Relaxed structures from a DFT study of one Rh atom on free-standing monolayer h-BN with a Stone-Wales defect

They can include metastable forms and reference structures, such as a clean host or a free molecule. Learned potentials proposed many of the starting structures, and made any amorphous part.

A slab (B36N36Rh, net moment 3 μB), relaxed in r2SCAN+rVV10:
73
Lattice="14.9964 0 0 -7.4982 12.9873 0 0 0 14" pbc="T T F"
N 6.782 10.237 5.969
N 4.258 10.33 6.106
B 5.52 10.982 6.087
B 6.827 8.835 6.197
B 7.946 11.084 6.214
N 5.565 8.166 6.301
B 4.307 8.908 6.306
N 5.672 12.425 6.254
N 8.113 8.205 6.377
B 3.078 11.122 6.36
B 7.152 12.537 6.378
B 11.972 0.262 6.508
B 9.328 9 6.484
N 1.817 10.44 6.538
N -5.729 10.465 6.452
N 3.165 12.571 6.486
B 5.617 6.778 6.636
B 8.144 6.778 6.581
N 3.074 8.252 6.609
B 9.407 0.313 6.668
N 6.89 6.073 6.69
N 9.404 6.072 6.708
N -4.412 8.286 6.675
B 1.829 9.003 6.668
B 0.574 11.176 6.675
B -4.529 11.255 6.718
N 0.614 12.616 6.718
N 12.027 1.707 6.76
N 9.451 1.751 6.783
B 10.738 2.446 6.801
B 9.437 4.627 6.805
B 10.632 6.828 6.755
B -0.68 9.042 6.846
B -3.194 9.054 6.772
N -3.24 10.516 6.775
N -0.697 10.484 6.769
B -1.964 11.212 6.814
B 6.85 0.351 6.866
N 0.316 0.65 6.886
B 8.185 2.478 6.877
N 8.179 3.919 6.864
N 10.704 3.899 6.853
B 6.918 4.648 6.892
N -3.109 6.105 6.914
N 4.382 6.125 6.94
B 3.123 6.857 6.933
N -1.932 8.327 6.884
N 0.581 8.318 6.885
N -4.555 12.725 6.948
N -1.949 12.654 6.895
B 4.281 0.398 7.049
N 6.908 1.787 6.96
B 13.288 2.442 6.997
B 11.941 4.642 6.956
B -1.894 6.878 6.987
B 1.766 0.663 7.15
B 5.667 2.519 7.125
N -1.789 3.92 7.118
N 5.668 3.963 7.111
B 0.612 6.895 7.114
N -0.342 1.899 7.175
B 4.427 4.719 7.206
N -0.64 6.177 7.176
N 1.886 6.202 7.236
N 4.401 1.833 7.264
B -0.601 4.74 7.318
B 3.224 2.631 7.524
N 3.195 4.066 7.52
B 1.931 4.798 7.503
N 1.98 1.983 7.644
B 0.751 2.721 7.56
N 0.668 4.125 7.624
Rh 6.607 11.158 8.031

A slab (B36N36Rh, net moment 3 μB), relaxed in r2SCAN+rVV10:
73
Lattice="14.9964 0 0 -7.4982 12.9873 0 0 0 14" pbc="T T F"
N 6.781 10.246 5.859
B 5.544 11.005 5.932
N 5.661 12.445 5.997
N 4.299 10.35 6.12
B 7.932 11.1 6.054
B 7.119 12.564 6.124
B 6.833 8.873 6.164
B 11.987 0.273 6.298
N 5.585 8.193 6.344
B 4.335 8.932 6.341
B 3.102 11.138 6.3
N 3.176 12.588 6.339
N 8.119 8.234 6.366
B 9.33 9.019 6.442
N -5.735 10.502 6.384
B 9.422 0.33 6.516
N 1.843 10.452 6.483
N 12.035 1.724 6.572
N 9.46 1.77 6.621
B 10.746 2.462 6.639
N 9.413 6.094 6.647
B 5.632 6.8 6.646
B 8.152 6.804 6.556
N -4.404 8.309 6.604
N 3.097 8.272 6.625
B 1.851 9.017 6.638
N -3.216 10.526 6.63
B 0.597 11.188 6.569
B -4.491 11.277 6.581
N 0.633 12.628 6.578
B 6.872 0.365 6.712
N 0.284 0.654 6.713
B 8.195 2.494 6.738
N 10.712 3.915 6.722
B 9.445 4.645 6.708
N 6.903 6.093 6.672
B 10.64 6.847 6.675
B -3.175 9.066 6.662
B -0.661 9.051 6.748
N -0.674 10.492 6.651
B -1.938 11.224 6.665
N -1.919 12.665 6.727
N 6.92 1.801 6.813
B 13.282 2.456 6.832
N 8.189 3.936 6.763
B 6.928 4.662 6.824
B 11.947 4.657 6.827
N -3.099 6.12 6.805
N -1.915 8.336 6.775
N 0.598 8.326 6.819
N -4.499 12.739 6.753
B 4.315 0.412 6.873
N 4.395 6.135 6.922
B -1.879 6.886 6.878
B 3.139 6.868 6.911
N -0.346 1.901 7.025
B 5.676 2.529 6.998
N -1.783 3.928 6.974
N 5.678 3.972 7.022
B 0.625 6.899 7.031
B 1.774 0.589 7.128
N 4.412 1.839 7.127
B 4.433 4.718 7.129
N -0.627 6.179 7.065
B -0.59 4.738 7.188
N 1.895 6.201 7.163
B 3.22 2.611 7.412
B 0.762 2.702 7.445
N 3.196 4.052 7.403
B 1.937 4.79 7.396
N 0.675 4.11 7.494
N 1.979 1.952 7.58
Rh -6.894 12.029 8.141

A slab (B36N36Rh, net moment 3 μB), relaxed in r2SCAN+rVV10:
73
Lattice="14.9964 0 0 -7.4982 12.9873 0 0 0 14" pbc="T T F"
Rh -6.575 12.717 5.732
B 8.121 11.017 6.782
B 6.885 12.855 6.826
N 5.518 12.497 6.933
N 6.837 10.353 7.006
B 5.554 11.061 7.049
N -5.657 10.427 7.33
B 11.885 0.295 7.364
B 6.866 8.954 7.363
N 4.328 10.393 7.351
N 8.127 8.251 7.483
B 9.367 8.986 7.507
B 3.098 11.149 7.484
N 3.116 12.593 7.484
B 9.373 0.333 7.649
N 5.622 8.266 7.579
B 4.361 8.979 7.574
B -4.463 11.212 7.62
B 1.728 0.56 7.746
N 11.972 1.728 7.658
N 9.419 1.774 7.717
B 10.699 2.469 7.735
N 9.403 6.095 7.744
B 8.148 6.819 7.669
N -4.381 8.276 7.7
N -3.192 10.487 7.748
N 1.846 10.454 7.662
B 0.593 11.18 7.729
N 0.603 12.62 7.719
B 6.844 0.355 7.805
B 8.163 2.499 7.805
N 8.164 3.941 7.824
N 10.681 3.917 7.816
B 9.421 4.649 7.796
N 6.899 6.112 7.779
B 5.649 6.844 7.787
B 10.643 6.826 7.772
N 3.118 8.3 7.801
B -3.156 9.033 7.766
B 1.86 9.02 7.795
N -0.668 10.474 7.802
B -1.931 11.197 7.799
N -1.936 12.64 7.825
N -4.518 12.667 7.812
B 4.29 0.376 7.888
N 0.149 0.511 7.863
N 6.895 1.795 7.853
B 13.232 2.435 7.9
B 11.928 4.642 7.896
B 6.913 4.672 7.869
N -3.1 6.101 7.881
B -1.877 6.864 7.941
N -1.901 8.311 7.871
N 0.608 8.317 7.921
B -0.652 9.033 7.866
N 4.392 1.822 7.987
N 1.948 1.952 8.025
B 5.653 2.524 7.952
N -1.807 3.911 7.999
N 5.66 3.97 7.983
N 4.405 6.157 7.98
B 3.147 6.88 7.982
N -0.416 1.845 8.082
B 3.194 2.605 8.088
B -0.603 4.717 8.131
B 4.426 4.724 8.069
N -0.625 6.158 8.072
N 1.897 6.191 8.129
B 0.626 6.883 8.053
B 0.735 2.675 8.163
N 3.179 4.037 8.195
B 1.927 4.766 8.219
N 0.673 4.077 8.268

A slab (B36N36Rh, net moment 3 μB), relaxed in r2SCAN+rVV10:
73
Lattice="14.9964 0 0 -7.4982 12.9873 0 0 0 14" pbc="T T F"
N 6.815 10.35 5.413
B 6.842 8.929 5.493
N 5.59 8.235 5.575
N 8.114 8.259 5.585
B 8.002 11.122 5.622
B 5.61 6.807 5.714
B 8.124 6.82 5.723
N 3.1 8.286 5.743
B 4.351 8.982 5.651
B 9.339 9.031 5.697
N 4.347 10.425 5.707
B 5.6 11.105 5.684
N 4.36 6.11 5.826
N 6.872 6.098 5.772
N 9.376 6.111 5.841
B 3.112 6.847 5.813
B 10.609 6.864 5.845
N -4.405 8.316 5.806
B 1.86 9.03 5.838
N -5.693 10.494 5.762
B 6.882 4.665 5.947
N 1.861 6.149 5.909
N -3.136 6.151 5.919
B -1.894 6.886 5.918
B 0.611 6.879 5.905
N -1.908 8.333 5.903
N 0.603 8.322 5.873
B -0.652 9.046 5.929
B -3.167 9.056 5.903
N 1.867 10.473 5.92
B 3.134 11.179 5.911
N 8.139 3.948 6.026
B 4.374 4.683 6.013
B 9.391 4.667 5.985
N -0.64 6.169 5.962
N -3.191 10.503 6.029
N -0.655 10.487 6.017
B 0.615 11.192 6.029
B 9.427 0.345 6.145
B 8.151 2.507 6.129
N 5.627 3.958 6.058
N 10.646 3.952 6.104
B -0.627 4.739 6.146
B 1.877 4.723 6.106
B 11.876 4.708 6.054
B -4.466 11.227 6.086
B -1.917 11.204 6.098
N 5.759 12.503 6.063
N 0.645 12.63 6.128
N 3.207 12.616 6.095
B 12.015 0.321 6.215
B 6.874 0.359 6.182
N 6.886 1.799 6.183
N 9.417 1.788 6.175
B 5.627 2.521 6.197
B 10.681 2.499 6.219
N -1.872 4.015 6.203
N 3.126 3.993 6.181
B 7.259 12.518 6.244
N -1.904 12.642 6.209
B 4.331 0.373 6.335
N 4.366 1.819 6.349
N 0.631 4.035 6.271
N 11.952 1.781 6.39
B 3.13 2.574 6.426
N -4.458 12.656 6.424
B 13.138 2.614 6.592
B 1.868 0.462 6.831
N 1.897 1.911 6.763
B 0.637 2.676 6.755
N -0.635 2.166 7.181
N -6.918 12.911 7.307
Rh -0.477 0.876 8.587

A slab (B36N36Rh, net moment 3 μB), relaxed in r2SCAN+rVV10:
73
Lattice="14.9964 0 0 -7.4982 12.9873 0 0 0 14" pbc="T T F"
N 4.343 6.135 5.72
B 3.092 6.859 5.743
N 5.599 3.969 5.81
B 4.349 4.694 5.783
B 6.85 4.688 5.796
N 1.841 6.141 5.771
N 6.846 6.132 5.766
N 9.347 6.13 5.841
B 0.59 6.862 5.808
B 5.592 6.85 5.76
B 8.096 6.851 5.831
N 0.585 8.306 5.811
N 3.087 8.303 5.783
B 1.836 9.024 5.827
N 6.85 1.807 5.927
B 5.602 2.53 5.931
B 8.104 2.525 5.924
N 3.102 3.982 5.877
N 8.101 3.967 5.859
B 1.849 4.701 5.89
B 9.352 4.684 5.884
N -3.153 6.134 5.882
N -0.658 6.14 5.86
B -1.909 6.864 5.872
B 10.595 6.853 5.877
N -4.404 8.297 5.943
N -1.916 8.312 5.897
N 5.583 8.288 5.852
N 8.09 8.293 5.939
B -0.664 9.028 5.881
B 4.335 9.018 5.898
N -0.669 10.47 5.934
N 1.835 10.465 5.903
B 0.585 11.188 5.923
N 0.59 12.63 5.945
B 6.841 0.366 5.967
B 9.338 0.361 6.021
N 9.351 1.805 6.022
N 10.6 3.963 5.988
B -0.65 4.699 5.994
B 11.845 4.691 5.968
B -3.165 9.036 5.994
B 6.823 8.989 6.029
B 3.082 11.18 6.045
N 4.358 1.818 6.101
B 10.607 2.519 6.116
B 3.119 2.565 6.132
N -1.902 3.979 6.072
N 0.607 3.989 6.064
B 9.346 9.003 6.051
N 4.329 10.448 6.098
N -3.174 10.482 6.144
B -1.915 11.193 6.053
N -1.907 12.635 6.059
N 3.077 12.622 6.13
B 4.359 0.374 6.241
B 11.806 0.334 6.448
N 11.846 1.802 6.364
B 13.094 2.562 6.388
N -5.652 10.421 6.357
N 6.807 10.386 6.398
B -4.409 11.204 6.41
N 1.908 1.894 6.519
B 0.637 2.594 6.472
B 5.546 11.144 6.478
N -4.361 12.66 6.606
B 8.068 10.965 6.718
N -0.636 1.996 6.759
N 5.423 12.523 6.861
B 2.103 0.589 7.115
B -6.894 12.274 7.684
Rh 14.129 0.578 8.023
N 1.272 0.278 8.28

A slab (B36N36Rh, net moment 3 μB), relaxed in r2SCAN+rVV10:
73
Lattice="14.9964 0 0 -7.4982 12.9873 0 0 0 14" pbc="T T F"
N 4.337 6.139 5.675
B 5.588 6.849 5.723
B 3.079 6.855 5.695
N 3.069 8.296 5.678
B 1.82 9.024 5.727
N 1.819 10.469 5.75
B 6.838 0.375 5.85
N 6.851 1.816 5.83
B 8.104 2.534 5.844
N 5.6 3.981 5.769
N 8.103 3.976 5.837
B 4.346 4.701 5.756
B 6.851 4.696 5.779
N 1.831 6.147 5.781
N 6.846 6.14 5.776
B 0.578 6.867 5.832
N 0.569 8.311 5.781
N 5.575 8.287 5.778
B 4.317 8.999 5.761
B 0.569 11.195 5.798
B 3.067 11.183 5.835
N 0.584 12.637 5.808
B 9.333 0.368 5.862
N 9.355 1.81 5.898
B 5.603 2.542 5.865
N 3.101 3.997 5.88
B 1.847 4.713 5.929
B 9.352 4.693 5.915
N 9.343 6.14 5.937
N -0.667 6.15 5.943
B 8.092 6.856 5.903
B -0.68 9.036 5.864
N 4.305 10.434 5.875
N -0.685 10.479 5.859
N -1.911 12.646 5.944
N 3.078 12.627 5.913
N 4.362 1.833 6.039
B 10.611 2.525 6.016
N 10.601 3.971 5.998
B 11.85 4.695 6.044
N -3.162 6.146 6.005
B -1.917 6.873 5.967
B 10.585 6.868 6
N -1.931 8.322 5.952
N 8.08 8.297 6.038
B 6.81 8.981 6.027
B -1.931 11.205 5.98
B 4.362 0.391 6.136
B 11.813 0.357 6.144
B 3.123 2.58 6.131
N -1.897 3.978 6.136
N 0.611 4.007 6.135
B -0.652 4.706 6.074
N -4.426 8.321 6.071
B -3.179 9.049 6.054
N -3.192 10.498 6.127
N 11.856 1.798 6.176
B 9.32 9.031 6.171
B 5.52 11.108 6.203
B 13.126 2.524 6.299
N 6.768 10.38 6.347
B 0.638 2.592 6.449
N -5.694 10.479 6.447
B -4.422 11.234 6.388
N 5.483 12.538 6.38
N 1.926 1.915 6.549
N -4.355 12.682 6.491
N -0.611 1.905 6.573
B 7.986 11.007 6.798
B 2.151 0.589 7.093
Rh 14.592 0.043 7.222
N 1.514 0.161 8.325
B -6.645 12.004 8.267

A slab (B36N36Rh, net moment 3 μB), relaxed in r2SCAN+rVV10:
73
Lattice="14.9964 0 0 -7.4982 12.9873 0 0 0 14" pbc="T T F"
Rh 14.854 0.163 5.658
N 5.533 12.54 5.804
B 11.859 0.349 5.946
N 5.588 8.276 5.94
B 9.351 0.357 6.042
N 9.361 1.801 6.045
N 11.872 1.796 6.049
B 6.858 4.685 6.027
N 4.347 6.129 5.998
N 6.854 6.128 5.998
B 5.597 6.838 5.969
B 3.095 6.853 6.04
N 3.081 8.289 6.002
B 4.329 8.994 5.964
B 6.834 8.978 6.044
N 4.311 10.426 5.96
N 1.827 10.46 6.036
B 5.548 11.14 5.971
B 3.077 11.175 5.982
N 3.094 12.617 5.989
N 6.859 1.806 6.116
B 8.112 2.523 6.066
B 10.619 2.518 6.071
N 5.607 3.968 6.055
N 8.109 3.966 6.051
N 10.609 3.966 6.124
B 4.357 4.691 6.061
B 9.359 4.685 6.094
N 1.848 6.149 6.139
N 9.352 6.132 6.12
B 8.103 6.846 6.073
N 0.585 8.307 6.143
N 8.096 8.292 6.126
B 1.833 9.019 6.059
N 6.816 10.419 6.146
B 0.584 11.186 6.11
N 0.597 12.628 6.093
B 6.852 0.364 6.156
B 5.612 2.529 6.153
B 13.113 2.53 6.202
N 3.108 3.982 6.156
B 1.863 4.717 6.227
B 11.852 4.697 6.202
N -3.153 6.143 6.22
N -0.657 6.154 6.243
B -1.909 6.872 6.241
B 0.593 6.867 6.18
B 10.595 6.861 6.197
B -0.664 9.03 6.207
N -0.668 10.471 6.205
N 4.368 1.817 6.307
N -0.6 1.915 6.277
B 3.127 2.552 6.316
N -1.895 3.983 6.266
B -0.649 4.713 6.296
N -4.41 8.308 6.266
N -1.917 8.316 6.255
B -3.166 9.039 6.315
B 9.338 9.022 6.285
B -1.913 11.195 6.309
N -1.896 12.635 6.274
B 4.369 0.373 6.432
N 0.619 4.021 6.364
N -3.175 10.485 6.411
B 0.632 2.592 6.457
N -5.679 10.464 6.506
N 1.89 1.85 6.573
B 8.007 11.061 6.602
B -4.415 11.217 6.603
N -4.355 12.662 6.755
B 2.059 0.546 7.224
B -7.068 12.515 7.504
N 1.192 0.182 8.342

A slab (B36N36Rh, net moment 3 μB), relaxed in r2SCAN+rVV10:
73
Lattice="14.9964 0 0 -7.4982 12.9873 0 0 0 14" pbc="T T F"
Rh 13.854 1.501 5.981
B 14.385 0.352 7.876
B 13.12 2.542 7.873
B 1.884 0.359 7.984
B 4.382 0.364 8.008
B 6.878 0.365 8.013
B 9.374 0.364 8.01
B 11.869 0.36 7.982
N -0.609 1.814 8.01
N 1.887 1.807 7.992
N 4.382 1.808 8.004
N 6.878 1.808 8.005
N 9.374 1.807 7.994
N 11.865 1.804 7.962
B 0.65 2.541 7.984
B 3.135 2.53 7.999
B 5.63 2.53 8.003
B 8.127 2.53 7.996
B 10.623 2.53 7.971
N -1.871 3.989 7.952
N 0.633 3.979 7.989
N 3.131 3.973 7.998
N 5.63 3.973 7.997
N 8.128 3.973 7.986
N 10.627 3.974 7.964
B -0.623 4.7 7.981
B 1.883 4.698 7.997
B 4.381 4.695 7.998
B 6.88 4.695 7.99
B 9.378 4.694 7.977
B 11.877 4.7 7.965
N -3.12 6.142 7.984
N -0.619 6.142 7.998
N 1.881 6.139 8.002
N 4.38 6.137 7.996
N 6.879 6.137 7.986
N 9.378 6.138 7.98
B -1.87 6.861 7.996
B 0.631 6.861 8.006
B 3.131 6.859 8.002
B 5.63 6.859 7.99
B 8.129 6.859 7.982
B 10.627 6.86 7.986
N -4.368 8.302 7.992
N -1.869 8.303 8.005
N 0.63 8.303 8.012
N 3.129 8.301 8.004
N 5.629 8.301 7.986
N 8.129 8.301 7.98
B -3.118 9.023 8.001
B -0.62 9.024 8.013
B 1.88 9.022 8.012
B 4.379 9.021 7.995
B 6.879 9.023 7.977
B 9.379 9.022 7.987
N -5.614 10.462 7.986
N -3.117 10.465 8.006
N -0.62 10.466 8.018
N 1.878 10.465 8.016
N 4.377 10.463 7.993
N 6.879 10.464 7.964
B -4.367 11.186 7.998
B -1.869 11.187 8.014
B 0.629 11.187 8.019
B 3.127 11.185 8.009
B 5.627 11.183 7.971
B 8.133 11.184 7.967
N -6.854 12.62 7.955
N -4.364 12.629 8
N -1.868 12.63 8.014
N 0.628 12.63 8.017
N 3.123 12.627 8.012
N 5.619 12.622 7.961

A slab (B36N36Rh, net moment 3 μB), relaxed in r2SCAN+rVV10:
73
Lattice="14.9964 0 0 -7.4982 12.9873 0 0 0 14" pbc="T T F"
Rh 6.149 12.347 5.985
B 14.37 0.379 7.878
N 4.353 10.456 7.95
B 5.608 11.175 7.876
B 1.872 0.365 7.969
B 4.367 0.365 7.992
B 6.864 0.365 8.001
B 9.359 0.365 8.001
B 11.844 0.376 7.991
N -0.631 1.825 7.961
N 1.867 1.809 7.964
N 4.366 1.808 7.983
N 6.864 1.808 7.996
N 9.363 1.809 8.002
N 11.861 1.814 7.999
B 0.617 2.535 7.97
B 3.116 2.53 7.976
B 5.615 2.53 7.988
B 8.113 2.53 7.999
B 10.611 2.534 8.003
B 13.117 2.536 7.99
N -1.884 3.977 8.003
N 0.618 3.978 7.987
N 3.116 3.973 7.979
N 5.615 3.972 7.984
N 8.114 3.972 7.996
N 10.613 3.975 8.006
B -0.632 4.697 7.998
B 1.867 4.696 7.986
B 4.365 4.694 7.981
B 6.864 4.694 7.988
B 9.363 4.694 8.002
B 11.863 4.696 8.008
N -3.132 6.138 8.011
N -0.633 6.139 8.004
N 1.866 6.137 7.99
N 4.365 6.136 7.978
N 6.865 6.136 7.984
N 9.365 6.136 8.003
B -1.883 6.859 8.011
B 0.616 6.859 7.999
B 3.115 6.857 7.984
B 5.615 6.858 7.975
B 8.115 6.856 7.993
B 10.615 6.858 8.01
N -4.38 8.3 8.012
N -1.883 8.301 8.013
N 0.615 8.301 8.002
N 3.112 8.298 7.982
N 5.615 8.299 7.962
N 8.118 8.298 7.991
B -3.131 9.022 8.014
B -0.634 9.022 8.009
B 1.864 9.021 7.994
B 4.361 9.019 7.963
B 6.868 9.018 7.971
B 9.367 9.02 8.006
N -5.625 10.462 8.009
N -3.13 10.465 8.011
N -0.634 10.465 8.01
N 1.862 10.464 7.997
N 6.875 10.457 7.965
B -4.378 11.187 8.005
B -1.882 11.187 8.008
B 0.614 11.187 8.005
B 3.112 11.181 7.982
B 8.124 11.182 7.981
N -6.87 12.626 7.961
N -4.378 12.629 7.989
N -1.882 12.63 8.001
N 0.614 12.63 8.003
N 3.109 12.63 7.994
N 5.605 12.636 8.015

A slab (B36N36Rh, net moment 3 μB), relaxed in r2SCAN+rVV10:
73
Lattice="14.9964 0 0 -7.4982 12.9873 0 0 0 14" pbc="T T F"
Rh -6.367 12.313 5.978
B 1.875 0.377 7.871
N 1.869 1.824 7.945
B 8.105 11.175 7.873
B 4.371 0.365 7.979
B 6.867 0.366 8.004
B 9.363 0.366 8.01
B 11.859 0.366 8.004
B 14.344 0.376 7.985
N -0.636 1.814 7.986
N 4.367 1.81 7.967
N 6.866 1.809 7.992
N 9.364 1.809 8.002
N 11.862 1.809 8.001
B 0.621 2.536 7.976
B 3.117 2.535 7.963
B 5.615 2.53 7.981
B 8.114 2.53 7.995
B 10.613 2.531 8.001
B 13.111 2.534 7.996
N -1.884 3.975 8
N 0.616 3.977 7.993
N 3.117 3.978 7.982
N 5.616 3.973 7.982
N 8.115 3.973 7.987
N 10.614 3.973 7.996
B -0.633 4.696 8.002
B 1.867 4.697 7.992
B 4.366 4.696 7.986
B 6.865 4.695 7.984
B 9.364 4.695 7.989
B 11.863 4.695 8
N -3.132 6.137 8.001
N -0.633 6.138 8.01
N 1.866 6.139 8.004
N 4.365 6.138 7.993
N 6.865 6.137 7.98
N 9.365 6.137 7.982
B -1.882 6.858 8.009
B 0.617 6.859 8.012
B 3.116 6.859 8.003
B 5.614 6.857 7.988
B 8.114 6.859 7.974
B 10.615 6.857 7.99
N -4.379 8.299 7.987
N -1.881 8.3 8.015
N 0.617 8.302 8.02
N 3.114 8.301 8.01
N 5.612 8.298 7.989
N 8.114 8.3 7.96
B -3.13 9.021 8.007
B -0.632 9.023 8.021
B 1.866 9.023 8.018
B 4.364 9.021 8.002
B 6.86 9.02 7.969
B 9.367 9.019 7.963
N -5.622 10.459 7.952
N -3.126 10.463 8.013
N -0.631 10.465 8.022
N 1.866 10.466 8.021
N 4.361 10.464 8.008
N 6.851 10.456 7.96
B -4.373 11.184 7.982
B -1.879 11.187 8.015
B 0.617 11.188 8.02
B 3.114 11.187 8.015
B 5.611 11.182 7.99
N -6.892 12.637 8.006
N -4.369 12.627 7.97
N -1.878 12.63 8.002
N 0.618 12.631 8.013
N 3.113 12.631 8.012
N 5.609 12.63 7.997

A slab (B36N36Rh, net moment 3 μB), relaxed in r2SCAN+rVV10:
73
Lattice="14.9964 0 0 -7.4982 12.9873 0 0 0 14" pbc="T T F"
Rh 6.816 11.869 5.386
N 6.773 10.271 6.939
N 4.251 10.365 7.044
B 5.509 11.023 6.992
N 5.557 8.19 7.144
B 6.821 8.856 7.059
B 4.298 8.938 7.184
N 8.102 8.227 7.269
B 3.067 11.149 7.315
B 7.916 11.094 7.306
N 5.655 12.435 7.341
B 9.312 9.021 7.441
B 11.953 0.282 7.538
N 6.876 6.091 7.544
B 5.605 6.798 7.473
B 8.132 6.797 7.468
N 3.061 8.277 7.468
N -5.752 10.483 7.481
N 1.803 10.466 7.471
N 3.149 12.595 7.47
N 9.389 6.092 7.629
N -4.429 8.306 7.634
B 1.815 9.026 7.562
B 0.559 11.198 7.634
B 7.113 12.521 7.577
B 9.389 0.334 7.651
B 9.421 4.647 7.743
B 10.616 6.847 7.699
B -3.211 9.074 7.746
N -0.713 10.505 7.728
N 0.596 12.636 7.695
B 6.831 0.37 7.847
N 12.007 1.724 7.798
N 9.434 1.772 7.766
B 8.168 2.499 7.83
B 10.72 2.466 7.801
N 8.162 3.94 7.784
N 10.687 3.92 7.828
B 6.902 4.668 7.772
N 4.367 6.145 7.769
B 3.109 6.878 7.772
N -1.947 8.348 7.829
N 0.567 8.339 7.776
B -0.695 9.063 7.779
N -3.259 10.535 7.781
B -1.981 11.231 7.807
B -4.551 11.269 7.766
N 6.891 1.808 7.915
B 11.925 4.662 7.927
N -3.125 6.125 7.865
B -1.909 6.899 7.923
N -1.967 12.673 7.897
B 13.269 2.457 8.041
N 5.651 3.985 7.986
B 0.598 6.916 7.992
N -4.577 12.735 8.022
B 4.263 0.415 8.063
N 0.273 0.626 8.09
B 5.649 2.542 8.052
N -1.806 3.94 8.102
B 4.412 4.744 8.058
N -0.653 6.199 8.084
N 1.874 6.224 8.081
B 1.742 0.668 8.243
N 4.386 1.857 8.218
N -0.368 1.912 8.254
B -0.614 4.765 8.251
B 3.212 2.664 8.447
N 3.183 4.097 8.384
B 1.92 4.826 8.369
B 0.74 2.753 8.537
N 0.662 4.157 8.528
N 1.972 2.023 8.614

A slab (B36N36Rh, net moment 3 μB), relaxed in r2SCAN+rVV10:
73
Lattice="14.9964 0 0 -7.4982 12.9873 0 0 0 14" pbc="T T F"
Rh 6.368 10.159 5.982
B 6.887 9.011 7.877
B 5.622 11.2 7.876
B 1.883 0.369 7.999
B 4.381 0.366 7.997
B 6.879 0.366 7.989
B 9.378 0.365 7.977
B 11.877 0.371 7.967
B 14.373 0.371 7.984
N -0.619 1.813 8
N 1.881 1.81 8.003
N 4.38 1.808 7.995
N 6.879 1.808 7.984
N 9.378 1.809 7.98
N 11.876 1.813 7.986
B 0.631 2.532 8.007
B 3.131 2.53 8.002
B 5.63 2.53 7.989
B 8.129 2.53 7.982
B 10.627 2.531 7.987
B 13.126 2.532 7.997
N -1.869 3.974 8.005
N 0.63 3.973 8.012
N 3.129 3.972 8.004
N 5.629 3.972 7.985
N 8.129 3.972 7.981
N 10.629 3.973 7.993
B -0.62 4.695 8.013
B 1.879 4.694 8.011
B 4.379 4.692 7.994
B 6.879 4.694 7.977
B 9.379 4.693 7.987
B 11.878 4.694 8.002
N -3.117 6.136 8.005
N -0.62 6.137 8.017
N 1.878 6.136 8.015
N 4.376 6.134 7.991
N 6.879 6.135 7.964
N 9.382 6.133 7.987
B -1.869 6.858 8.012
B 0.629 6.858 8.018
B 3.127 6.856 8.008
B 5.626 6.854 7.97
B 8.133 6.855 7.968
B 10.63 6.857 7.998
N -4.364 8.3 8
N -1.868 8.301 8.012
N 0.628 8.301 8.015
N 3.123 8.298 8.011
N 5.619 8.294 7.96
N 8.142 8.291 7.958
B -3.117 9.022 8.006
B -0.62 9.023 8.011
B 1.876 9.023 8.009
B 4.37 9.018 7.982
B 9.382 9.017 7.986
N -5.612 10.465 7.994
N -3.116 10.466 8.002
N -0.62 10.466 8.003
N 1.875 10.465 7.993
N 4.367 10.462 7.965
N 6.889 10.472 8.014
B -4.363 11.188 7.999
B -1.868 11.188 8.001
B 0.628 11.188 7.994
B 3.124 11.188 7.973
B 8.148 11.199 7.989
N -6.865 12.637 7.994
N -4.367 12.632 7.998
N -1.869 12.631 7.995
N 0.63 12.631 7.985
N 3.128 12.632 7.965
N 5.627 12.647 7.955

A slab (B36N36Rh, net moment 3 μB), relaxed in r2SCAN+rVV10:
73
Lattice="14.9964 0 0 -7.4982 12.9873 0 0 0 14" pbc="T T F"
B 4.383 0.358 6.02
B 6.881 0.364 5.994
B 9.378 0.365 5.987
B 11.874 0.364 5.99
B 14.369 0.359 6.017
N -0.631 1.803 6.041
N 1.89 1.814 5.993
N 4.386 1.807 6.011
N 6.882 1.808 5.997
N 9.378 1.808 5.995
N 11.873 1.807 6.008
B 3.149 2.541 6.015
B 5.634 2.53 6.002
B 8.13 2.53 5.997
B 10.626 2.53 6.005
B 13.122 2.529 6.031
N -1.87 3.973 6.037
N 0.628 3.989 6.044
N 3.133 3.979 6.006
N 5.631 3.973 5.999
N 8.129 3.973 6.002
N 10.628 3.972 6.014
B -0.62 4.7 6.032
B 1.877 4.7 6.014
B 4.383 4.698 5.998
B 6.881 4.695 5.999
B 9.379 4.694 6.009
B 11.878 4.694 6.023
N -3.119 6.137 6.018
N -0.62 6.142 6.013
N 1.881 6.142 5.997
N 4.381 6.139 5.992
N 6.88 6.137 5.999
N 9.379 6.137 6.012
B -1.87 6.86 6.012
B 0.63 6.861 6
B 3.13 6.861 5.989
B 5.63 6.859 5.993
B 8.13 6.859 6.006
B 10.628 6.858 6.015
N -4.368 8.301 6.017
N -1.868 8.302 6.006
N 0.631 8.303 5.992
N 3.13 8.302 5.983
N 5.629 8.301 5.99
N 8.129 8.301 6.01
B -3.118 9.021 6.012
B -0.619 9.023 5.997
B 1.88 9.023 5.984
B 4.379 9.022 5.983
B 6.878 9.021 5.999
B 9.379 9.023 6.019
N -5.618 10.464 6.033
N -3.115 10.462 6.015
N -0.618 10.465 5.994
N 1.88 10.466 5.98
N 4.378 10.464 5.979
N 6.876 10.462 6.001
B -4.364 11.184 6.034
B -1.867 11.185 6.004
B 0.631 11.187 5.986
B 3.129 11.187 5.978
B 5.627 11.184 5.986
B 8.126 11.183 6.024
N -6.878 12.622 6.035
N -4.355 12.62 6.049
N -1.865 12.629 6.002
N 0.631 12.63 5.987
N 3.128 12.629 5.982
N 5.623 12.627 5.986
B 1.887 0.352 6.129
B 0.624 2.543 6.125
Rh 1.355 1.508 8.021
